Relaxed structures: Fm-3m Pb(100) on R32 Ga7Te10(01-12)

12 cells of Pb(100) on 1 of Ga7Te10(01-12), with [011] along [01-1-1]; the film is strained by +2.5% and −2.9% in the plane and +0.6% along its normal. The learned potential PET-MAD placed the film on the substrate, for up to three pairs of terminations. DFT then relaxed up to 6 Å on each side of the interface, with the rest of the substrate held and the rest of the film rigid, and the same atoms of each slab alone.

The interface (Ga56Pb60Te80), relaxed in r2SCAN+rVV10:
196
Lattice="10.2237 0 0 0 14.3833 0 0 0 53.76" pbc="T T F"
Te 0.302 5.993 6.616
Te 7.864 12.611 7.447
Ga 4.647 3.674 7.511
Ga 9.065 10.288 7.727
Te 7.324 8.446 7.839
Te 8.714 2.454 7.858
Te 1.292 10.125 8.114
Te 4.728 0.679 8.219
Ga 9.472 0.109 8.301
Ga 1.19 7.513 8.369
Te 3.774 7.214 8.956
Te 2.015 3.575 9.088
Ga 6.684 1.876 9.434
Te 4.523 11.44 9.588
Te 1.132 13.74 9.894
Ga 6.935 12.198 9.989
Ga 2.994 1.349 10.077
Te 6.25 4.316 10.261
Ga 8.119 8.37 10.3
Ga 3.726 4.992 10.429
Te 10.017 6.6 10.562
Ga 4.259 9.128 10.716
Te 8.829 10.8 11.241
Te 7.218 0.077 11.366
Ga 9.834 0.29 11.906
Te 9.843 2.925 11.957
Te 6.194 7.913 12.073
Te 2.182 9.566 12.351
Te 3.702 1.228 12.581
Ga 1.039 7.192 12.818
Te 3.054 5.436 12.976
Ga 1.985 3.023 13.21
Ga 7.157 10.139 13.2
Te 5.43 11.927 13.822
Te 0.318 13.109 13.822
Ga 8.876 3.023 14.434
Ga 3.703 10.139 14.444
Te 7.806 5.436 14.668
Ga 9.821 7.192 14.825
Te 7.158 1.228 15.063
Te 8.678 9.566 15.293
Te 4.666 7.913 15.571
Te 1.009 2.889 15.691
Ga 1.062 0.242 15.774
Te 3.673 0 16.269
Te 2.024 10.773 16.42
Te 4.481 4.233 16.811
Ga 6.587 9.157 16.905
Ga 6.927 4.984 17.15
Te 0.924 6.572 17.067
Ga 2.798 8.413 17.412
Ga 7.956 1.222 17.498
Ga 3.827 12.176 17.76
Te 9.83 13.764 17.843
Ga 4.167 1.965 18.005
Te 6.273 11.425 18.099
Te 8.73 3.581 18.49
Te 7.081 7.192 18.641
Ga 9.692 7.434 19.135
Te 9.745 10.081 19.219
Te 6.088 0.721 19.339
Te 2.076 2.375 19.616
Te 3.596 8.42 19.847
Ga 0.933 0 20.084
Te 2.948 12.628 20.242
Ga 7.051 2.947 20.466
Ga 1.878 10.214 20.475
Te 5.324 4.735 21.088
Te 0.212 5.918 21.088
Ga 3.597 2.947 21.71
Ga 8.77 10.214 21.7
Te 7.7 12.628 21.933
Ga 9.715 0 22.091
Te 7.052 8.42 22.329
Te 8.572 2.375 22.559
Te 4.56 0.721 22.837
Ga 0.956 7.434 23.04
Te 0.903 10.081 22.957
Te 3.567 7.192 23.535
Te 1.918 3.581 23.686
Te 4.375 11.425 24.077
Ga 6.481 1.965 24.171
Te 0.818 13.764 24.333
Ga 6.821 12.176 24.415
Ga 2.692 1.222 24.678
Ga 7.85 8.413 24.764
Ga 3.721 4.984 25.026
Te 9.724 6.572 25.109
Ga 4.061 9.157 25.271
Te 6.167 4.233 25.364
Te 8.624 10.773 25.756
Te 6.975 0 25.907
Ga 9.586 0.242 26.401
Te 9.639 2.889 26.485
Te 5.982 7.913 26.604
Te 1.97 9.566 26.882
Te 3.49 1.228 27.113
Ga 0.827 7.192 27.35
Te 2.842 5.436 27.508
Ga 1.772 3.023 27.741
Ga 6.945 10.139 27.732
Te 5.218 11.927 28.354
Te 0.106 13.109 28.354
Ga 8.664 3.023 28.966
Ga 3.491 10.139 28.976
Te 7.594 5.436 29.199
Ga 9.609 7.192 29.357
Te 6.946 1.228 29.595
Te 8.466 9.566 29.825
Te 4.483 7.906 30.065
Te 0.807 2.895 30.216
Ga 0.862 0.251 30.295
Te 3.509 0.055 30.762
Te 1.811 10.751 30.933
Ga 6.407 9.103 31.445
Te 4.277 4.236 31.469
Te 0.663 6.562 31.631
Ga 6.734 4.992 31.689
Ga 2.553 8.345 31.837
Ga 7.758 1.24 32.032
Ga 3.675 12.185 32.127
Te 9.557 13.712 32.27
Ga 3.966 1.938 32.637
Te 6.045 11.32 32.793
Te 8.609 3.621 32.925
Te 6.914 7.205 33.185
Ga 9.557 7.341 33.935
Te 5.952 0.778 33.97
Te 9.529 10.07 33.975
Te 1.779 2.327 34.064
Te 3.345 8.331 34.306
Te 2.686 12.653 34.519
Ga 0.558 14.379 34.551
Ga 1.687 10.229 34.986
Ga 7.102 3.013 35.076
Te 5.034 4.763 35.468
Pb 5.627 10.502 36.178
Pb 9.566 6.33 36.631
Pb 2.574 3.056 36.933
Pb 6.495 7.337 36.916
Pb 8.859 10.041 37.043
Pb 9.574 13.936 37.068
Pb 9.156 2.991 37.17
Pb 2.501 6.573 37.192
Pb 6.211 13.546 37.294
Pb 2.771 14.064 37.463
Pb 2.467 10.134 37.64
Pb 5.792 2.795 37.733
Pb 4.423 8.204 39.378
Pb 7.656 4.749 39.644
Pb 0.804 12.047 39.633
Pb 4.29 11.979 39.596
Pb 0.85 1.238 39.7
Pb 4.217 4.899 39.733
Pb 0.823 8.291 39.718
Pb 7.757 1.028 39.794
Pb 0.848 4.79 39.756
Pb 7.595 11.88 39.805
Pb 7.709 8.31 39.891
Pb 4.244 1.097 40.001
Pb 2.539 2.954 42.149
Pb 5.947 2.954 42.149
Pb 9.355 2.954 42.149
Pb 2.539 6.549 42.149
Pb 5.947 6.549 42.149
Pb 9.355 6.549 42.149
Pb 2.539 10.145 42.149
Pb 5.947 10.145 42.149
Pb 9.355 10.145 42.149
Pb 2.539 13.741 42.149
Pb 5.947 13.741 42.149
Pb 9.355 13.741 42.149
Pb 0.828 1.151 44.722
Pb 4.236 1.151 44.722
Pb 7.644 1.151 44.722
Pb 0.828 4.747 44.722
Pb 4.236 4.747 44.722
Pb 7.644 4.747 44.722
Pb 0.828 8.342 44.722
Pb 4.236 8.342 44.722
Pb 7.644 8.342 44.722
Pb 0.828 11.938 44.722
Pb 4.236 11.938 44.722
Pb 7.644 11.938 44.722
Pb 2.536 2.95 47.103
Pb 5.944 2.95 47.103
Pb 9.352 2.95 47.103
Pb 2.536 6.546 47.103
Pb 5.944 6.546 47.103
Pb 9.352 6.546 47.103
Pb 2.536 10.142 47.103
Pb 5.944 10.142 47.103
Pb 9.352 10.142 47.103
Pb 2.536 13.738 47.103
Pb 5.944 13.738 47.103
Pb 9.352 13.738 47.103

The strained slab of Fm-3m Pb(100) alone (Pb60), relaxed in r2SCAN+rVV10:
60
Lattice="10.2237 0 0 0 14.3833 0 0 0 23.04" pbc="T T F"
Pb 2.582 2.954 6.744
Pb 5.99 2.954 6.744
Pb 9.398 2.954 6.744
Pb 2.582 6.55 6.744
Pb 5.99 6.55 6.744
Pb 9.398 6.55 6.744
Pb 2.582 10.146 6.744
Pb 5.99 10.146 6.744
Pb 9.398 10.146 6.744
Pb 2.582 13.741 6.744
Pb 5.99 13.741 6.744
Pb 9.398 13.741 6.744
Pb 0.878 1.156 8.992
Pb 4.286 1.156 8.992
Pb 7.694 1.156 8.992
Pb 0.878 4.752 8.992
Pb 4.286 4.752 8.992
Pb 7.694 4.752 8.992
Pb 0.878 8.348 8.992
Pb 4.286 8.348 8.992
Pb 7.694 8.348 8.992
Pb 0.878 11.943 8.992
Pb 4.286 11.943 8.992
Pb 7.694 11.943 8.992
Pb 2.586 2.955 11.513
Pb 5.994 2.955 11.513
Pb 9.402 2.955 11.513
Pb 2.586 6.551 11.513
Pb 5.994 6.551 11.513
Pb 9.402 6.551 11.513
Pb 2.586 10.147 11.513
Pb 5.994 10.147 11.513
Pb 9.402 10.147 11.513
Pb 2.586 13.742 11.513
Pb 5.994 13.742 11.513
Pb 9.402 13.742 11.513
Pb 0.875 1.152 14.086
Pb 4.283 1.152 14.086
Pb 7.691 1.152 14.086
Pb 0.875 4.748 14.086
Pb 4.283 4.748 14.086
Pb 7.691 4.748 14.086
Pb 0.875 8.344 14.086
Pb 4.283 8.344 14.086
Pb 7.691 8.344 14.086
Pb 0.875 11.94 14.086
Pb 4.283 11.94 14.086
Pb 7.691 11.94 14.086
Pb 2.583 2.952 16.467
Pb 5.991 2.952 16.467
Pb 9.399 2.952 16.467
Pb 2.583 6.548 16.467
Pb 5.991 6.548 16.467
Pb 9.399 6.548 16.467
Pb 2.583 10.143 16.467
Pb 5.991 10.143 16.467
Pb 9.399 10.143 16.467
Pb 2.583 13.739 16.467
Pb 5.991 13.739 16.467
Pb 9.399 13.739 16.467
